Sc2MnS4Cl2 (I4/mmm)

Sc2MnS4Cl2 was derived from Sc2VS4Cl2 (I4/mmm; itself a randomly generated crystal) by replacing V by Mn.

Method
The geometry is from PBE (VASP, 500 eV cutoff) under symmetry constraints. Values from the machine-learned potential PET-OMat-S follow a separate relaxation.

Computing times, on virtual CPUs of a shared server
Method | k-points | One run
PBE (VASP) | 6×6×6 | 3.1 min on 6 CPUs
LAK (VASP) | 6×6×6 | 8.7 min on 8 CPUs
PET-OMat-S | n/a | under 1 s on 1 CPU
One run is the wall time to compute the 9-atom cell from scratch, at fixed geometry with those k-points, plus any analysis of its bands, orbitals and charges, which differs between methods.

The density of states is a broadened average over interpolated bands, and can be 20% or more from the value at the Fermi level itself. The formation energy's elemental references include antiferromagnetic fcc Mn and the S8 molecule. Bulk Sc2MnS4Cl2 was computed with parallel spins. At its relaxed geometry under PBE, one antiparallel start ends about 20 meV per magnetic atom higher, and no other order was tried.

Structure
data_Sc2MnS4Cl2
_symmetry_space_group_name_H-M 'I4/mmm'
_symmetry_Int_Tables_number 139
_cell_length_a 7.14
_cell_length_b 7.14
_cell_length_c 10.106
_cell_angle_alpha 90
_cell_angle_beta 90
_cell_angle_gamma 90
loop_
_atom_site_label
_atom_site_fract_x
_atom_site_fract_y
_atom_site_fract_z
S1 0.2735 0.2735 0
Cl1 0 0.5 0.25
Sc1 0 0.5 0
Mn1 0 0 0.5

Properties
Formation energy (eV/atom): PBE gives −1.273, PET-OMat-S gives −1.324
Spin moment per atom (μB): PBE gives 0.33
Volume per atom (Å³): PBE gives 28.63, PET-OMat-S gives 28.50
Density of states at E_F (states/eV per atom): PBE gives 0.55

It has no band gap in PBE, and the states at the Fermi level are mainly S p and Mn d. Local-orbital LDA in the program CP2K disagrees on the volume per atom, giving 26.43 Å³.

Stability
At 0 K, PET-OMat-S finds it unstable, with imaginary vibration at the zone centre (down to 65i cm⁻¹).